Relaxed crystal structures

YV5Co3 (P3m1), relaxed in r2SCAN:
{"group": "P3m1", "cell": {"a": 4.089, "c": 18.422}, "sites": [["Y", "1a", 0, 0, 0], ["Y", "1a", 0, 0, 0.4989], ["V", "1a", 0, 0, 0.1745], ["V", "1a", 0, 0, 0.3236], ["V", "1a", 0, 0, 0.6751], ["V", "1a", 0, 0, 0.8209], ["V", "1b", "1/3", "2/3", 0.1245], ["V", "1b", "1/3", "2/3", 0.3748], ["V", "1b", "1/3", "2/3", 0.7385], ["V", "1c", "2/3", "1/3", 0.2494], ["V", "1c", "2/3", "1/3", 0.6251], ["V", "1c", "2/3", "1/3", 0.8815], ["Co", "1b", "1/3", "2/3", 0.2494], ["Co", "1b", "1/3", "2/3", 0.6061], ["Co", "1b", "1/3", "2/3", 0.8828], ["Co", "1c", "2/3", "1/3", 0.1032], ["Co", "1c", "2/3", "1/3", 0.3934], ["Co", "1c", "2/3", "1/3", 0.756]]}

YV5Co3 (I4/mmm), relaxed in r2SCAN:
{"group": "I4/mmm", "cell": {"a": 4.1, "c": 30.407}, "sites": [["Co", "2a", 0, 0, 0], ["Co", "2b", 0, 0, 0.5], ["V", "8g", 0, 0.5, 0.0477], ["V", "4e", 0, 0, 0.0943], ["Co", "4e", 0.5, 0.5, 0.098], ["V", "8g", 0, 0.5, 0.1444], ["Co", "4e", 0, 0, 0.1828], ["Y", "4e", 0.5, 0.5, 0.2209]]}

YV5Co3 (Pmm2), relaxed in r2SCAN:
{"group": "Pmm2", "cell": {"a": 4.596, "b": 4.601, "c": 24.235}, "sites": [["Co", "1a", 0, 0, 0], ["V", "2f", 0.2493, 0.5, 0.0082], ["V", "1c", 0.5, 0, 0.0484], ["Co", "1d", 0.5, 0.5, 0.1005], ["V", "2g", 0, 0.2505, 0.0993], ["V", "1c", 0.5, 0, 0.1462], ["Co", "1a", 0, 0, 0.1946], ["V", "2f", 0.2497, 0.5, 0.1943], ["V", "1c", 0.5, 0, 0.2416], ["Co", "1d", 0.5, 0.5, 0.2897], ["V", "2g", 0, 0.2501, 0.2898], ["V", "1c", 0.5, 0, 0.3378], ["Co", "1a", 0, 0, 0.3849], ["V", "2f", 0.2502, 0.5, 0.3852], ["V", "1c", 0.5, 0, 0.4326], ["Co", "1d", 0.5, 0.5, 0.4814], ["V", "2g", 0, 0.2504, 0.4803], ["V", "1c", 0.5, 0, 0.5313], ["Co", "1a", 0, 0, 0.5703], ["V", "2f", 0.2489, 0.5, 0.5769], ["Co", "1c", 0.5, 0, 0.626], ["Co", "2g", 0, 0.2529, 0.6571], ["Y", "1d", 0.5, 0.5, 0.7078], ["Y", "1a", 0, 0, 0.7649], ["Co", "2h", 0.5, 0.2506, 0.8193], ["Y", "1b", 0, 0.5, 0.8747], ["Y", "1c", 0.5, 0, 0.9267]]}

YV5Co3 (R-3m), relaxed in r2SCAN:
{"group": "R-3m", "cell": {"a": 8.833, "c": 11.72}, "sites": [["Y", "6c", 0, 0, 0.3392], ["V", "3a", 0, 0, 0], ["V", "9d", 0.5, 0, 0.5], ["V", "18f", 0.3219, 0, 0], ["Co", "18h", 0.4988, 0.5012, 0.1659]]}

YV5Co3 (Pmm2), relaxed in r2SCAN:
{"group": "Pmm2", "cell": {"a": 4.614, "b": 4.59, "c": 48.236}, "sites": [["Co", "1a", 0, 0, 0], ["Co", "2f", 0.2471, 0.5, 0.0044], ["V", "1c", 0.5, 0, 0.0245], ["Co", "1d", 0.5, 0.5, 0.0497], ["V", "2g", 0, 0.2487, 0.0486], ["V", "1c", 0.5, 0, 0.072], ["Co", "1a", 0, 0, 0.0966], ["V", "2f", 0.2498, 0.5, 0.0965], ["V", "1c", 0.5, 0, 0.1203], ["Co", "1d", 0.5, 0.5, 0.1445], ["V", "2g", 0, 0.2499, 0.1444], ["V", "1c", 0.5, 0, 0.1684], ["Co", "1a", 0, 0, 0.1924], ["V", "2f", 0.2502, 0.5, 0.1924], ["V", "1c", 0.5, 0, 0.2163], ["Co", "1d", 0.5, 0.5, 0.2403], ["V", "2g", 0, 0.25, 0.2403], ["V", "1c", 0.5, 0, 0.2643], ["Co", "1a", 0, 0, 0.2882], ["V", "2f", 0.25, 0.5, 0.2882], ["V", "1c", 0.5, 0, 0.3122], ["Co", "1d", 0.5, 0.5, 0.3361], ["V", "2g", 0, 0.25, 0.3361], ["V", "1c", 0.5, 0, 0.3601], ["Co", "1a", 0, 0, 0.384], ["V", "2f", 0.25, 0.5, 0.384], ["V", "1c", 0.5, 0, 0.408], ["Co", "1d", 0.5, 0.5, 0.4319], ["V", "2g", 0, 0.25, 0.432], ["V", "1c", 0.5, 0, 0.4559], ["Co", "1a", 0, 0, 0.4798], ["V", "2f", 0.25, 0.5, 0.4799], ["V", "1c", 0.5, 0, 0.5039], ["Co", "1d", 0.5, 0.5, 0.5277], ["V", "2g", 0, 0.2497, 0.5278], ["V", "1c", 0.5, 0, 0.5521], ["Co", "1a", 0, 0, 0.5758], ["V", "2f", 0.2495, 0.5, 0.5756], ["V", "1c", 0.5, 0, 0.6002], ["Co", "1d", 0.5, 0.5, 0.6205], ["V", "2g", 0, 0.2498, 0.6242], ["V", "1c", 0.5, 0, 0.6491], ["Co", "2f", 0.2473, 0.5, 0.6658], ["Y", "1a", 0, 0, 0.6936], ["Y", "1d", 0.5, 0.5, 0.7221], ["Co", "2g", 0, 0.2501, 0.7497], ["Y", "1c", 0.5, 0, 0.7766], ["Y", "1b", 0, 0.5, 0.8049], ["Co", "2e", 0.2497, 0, 0.8321], ["Y", "1d", 0.5, 0.5, 0.8591], ["Y", "1a", 0, 0, 0.8877], ["Co", "2h", 0.5, 0.2507, 0.914], ["Y", "1b", 0, 0.5, 0.9434], ["Y", "1c", 0.5, 0, 0.9665]]}

YV5Co3 (Pmma), relaxed in r2SCAN:
{"group": "Pmma", "cell": {"a": 4.111, "b": 4.152, "c": 60.808}, "sites": [["V", "2e", 0.25, 0, 0.0127], ["V", "2f", 0.75, 0.5, 0.0127], ["Co", "2e", 0.75, 0, 0.0357], ["Co", "2f", 0.25, 0.5, 0.0357], ["V", "2e", 0.25, 0, 0.0601], ["V", "2f", 0.75, 0.5, 0.0604], ["V", "2e", 0.75, 0, 0.0845], ["V", "2f", 0.25, 0.5, 0.0845], ["V", "2e", 0.25, 0, 0.1086], ["V", "2f", 0.75, 0.5, 0.1088], ["Co", "2e", 0.75, 0, 0.1332], ["Co", "2f", 0.25, 0.5, 0.1332], ["V", "2e", 0.25, 0, 0.1562], ["V", "2f", 0.75, 0.5, 0.1562], ["V", "2e", 0.75, 0, 0.1816], ["V", "2f", 0.25, 0.5, 0.1817], ["Co", "2e", 0.25, 0, 0.2047], ["Co", "2f", 0.75, 0.5, 0.2046], ["V", "2e", 0.75, 0, 0.2291], ["V", "2f", 0.25, 0.5, 0.2293], ["V", "2e", 0.25, 0, 0.2534], ["V", "2f", 0.75, 0.5, 0.2531], ["V", "2e", 0.75, 0, 0.2775], ["V", "2f", 0.25, 0.5, 0.2779], ["Co", "2e", 0.25, 0, 0.3028], ["Co", "2f", 0.75, 0.5, 0.3011], ["V", "2e", 0.75, 0, 0.3255], ["V", "2f", 0.25, 0.5, 0.3258], ["Co", "2f", 0.75, 0.5, 0.344], ["Y", "2e", 0.25, 0, 0.363], ["Y", "2f", 0.75, 0.5, 0.3949], ["Co", "2e", 0.25, 0, 0.4107], ["Co", "2e", 0.75, 0, 0.4263], ["Y", "2f", 0.25, 0.5, 0.4419], ["Y", "2e", 0.75, 0, 0.4765], ["Co", "2f", 0.25, 0.5, 0.4921]]}

V5Co2 (I4/mmm), relaxed in r2SCAN:
{"group": "I4/mmm", "cell": {"a": 2.931, "c": 20.357}, "sites": [["V", "2a", 0, 0, 0], ["V", "4e", 0.5, 0.5, 0.0714], ["Co", "4e", 0, 0, 0.1438], ["V", "4e", 0.5, 0.5, 0.2125]]}

YV5Co3 (Pmmm), relaxed in r2SCAN:
{"group": "Pmmm", "cell": {"a": 4.614, "b": 4.586, "c": 48.232}, "sites": [["Co", "1f", 0.5, 0.5, 0], ["V", "2m", 0, 0.25, 0], ["V", "2s", 0.5, 0, 0.024], ["Co", "2q", 0, 0, 0.0479], ["V", "4x", 0.2501, 0.5, 0.0479], ["V", "2s", 0.5, 0, 0.0719], ["Co", "2t", 0.5, 0.5, 0.0958], ["V", "4u", 0, 0.25, 0.0959], ["V", "2s", 0.5, 0, 0.1199], ["Co", "2q", 0, 0, 0.1437], ["V", "4x", 0.25, 0.5, 0.1438], ["V", "2s", 0.5, 0, 0.1678], ["Co", "2t", 0.5, 0.5, 0.1916], ["V", "4u", 0, 0.2497, 0.1917], ["V", "2s", 0.5, 0, 0.216], ["Co", "2q", 0, 0, 0.2398], ["V", "4x", 0.2495, 0.5, 0.2395], ["V", "2s", 0.5, 0, 0.2641], ["Co", "2t", 0.5, 0.5, 0.2845], ["V", "4u", 0, 0.2498, 0.2882], ["V", "2s", 0.5, 0, 0.3131], ["Co", "4x", 0.2476, 0.5, 0.3297], ["Y", "2q", 0, 0, 0.3574], ["Y", "2t", 0.5, 0.5, 0.3861], ["Co", "4u", 0, 0.2499, 0.4131], ["Y", "2s", 0.5, 0, 0.4417], ["Y", "2r", 0, 0.5, 0.4665], ["Co", "2j", 0.2515, 0, 0.5], ["Co", "1h", 0.5, 0.5, 0.5]]}

YV5Co3 (P-3m1), relaxed in r2SCAN:
{"group": "P-3m1", "cell": {"a": 4.782, "c": 50.313}, "sites": [["Co", "3e", 0.5, 0, 0], ["V", "2c", 0, 0, 0.0212], ["V", "2d", "1/3", "2/3", 0.0432], ["V", "2d", "2/3", "1/3", 0.0432], ["V", "2c", 0, 0, 0.0647], ["V", "6i", 0.5, 0.5, 0.0912], ["V", "2c", 0, 0, 0.1177], ["V", "2d", "1/3", "2/3", 0.1391], ["V", "2d", "2/3", "1/3", 0.1392], ["V", "2c", 0, 0, 0.1611], ["Co", "6i", 0.4998, 0.5002, 0.1823], ["V", "2c", 0, 0, 0.2036], ["V", "2d", "1/3", "2/3", 0.2255], ["V", "2d", "2/3", "1/3", 0.2252], ["V", "2c", 0, 0, 0.2465], ["V", "6i", 0.5003, 0.4997, 0.2727], ["V", "2c", 0, 0, 0.3037], ["V", "2d", "2/3", "1/3", 0.3184], ["Y", "2d", "1/3", "2/3", 0.331], ["Co", "6i", 0.8335, 0.1665, 0.3643], ["Y", "2d", "1/3", "2/3", 0.396], ["Co", "2c", 0, 0, 0.4092], ["Y", "2d", "2/3", "1/3", 0.4229], ["Co", "6i", 0.1656, 0.8344, 0.4549], ["Y", "2d", "2/3", "1/3", 0.4871], ["Co", "1b", 0, 0, 0.5]]}

V11Co3 (P6/mmm), relaxed in r2SCAN:
{"group": "P6/mmm", "cell": {"a": 4.681, "c": 9.308}, "sites": [["Co", "3f", 0.5, 0, 0], ["V", "3g", 0.5, 0, 0.5], ["V", "2e", 0, 0, 0.1158], ["V", "2e", 0, 0, 0.3528], ["V", "4h", "1/3", "2/3", 0.236]]}

V3Co (Fm-3m), relaxed in r2SCAN:
{"group": "Fm-3m", "cell": {"a": 5.832}, "sites": [["Co", "4a", 0, 0, 0], ["V", "4b", 0.5, 0.5, 0.5], ["V", "8c", 0.25, 0.25, 0.25]]}

YV5Co3 (Pmma), relaxed in r2SCAN:
{"group": "Pmma", "cell": {"a": 4.088, "b": 4.109, "c": 30.745}, "sites": [["Y", "2e", 0.25, 0, 0.1175], ["Y", "2f", 0.25, 0.5, 0.953], ["V", "2e", 0.25, 0, 0.2327], ["V", "2e", 0.25, 0, 0.3301], ["V", "2e", 0.25, 0, 0.4266], ["V", "2e", 0.25, 0, 0.5244], ["V", "2e", 0.25, 0, 0.6208], ["V", "2e", 0.25, 0, 0.7171], ["V", "2f", 0.25, 0.5, 0.283], ["V", "2f", 0.25, 0.5, 0.3786], ["V", "2f", 0.25, 0.5, 0.474], ["V", "2f", 0.25, 0.5, 0.7678], ["Co", "2e", 0.25, 0, 0.0159], ["Co", "2e", 0.25, 0, 0.8135], ["Co", "2f", 0.25, 0.5, 0.1865], ["Co", "2f", 0.25, 0.5, 0.5722], ["Co", "2f", 0.25, 0.5, 0.6704], ["Co", "2f", 0.25, 0.5, 0.8531]]}
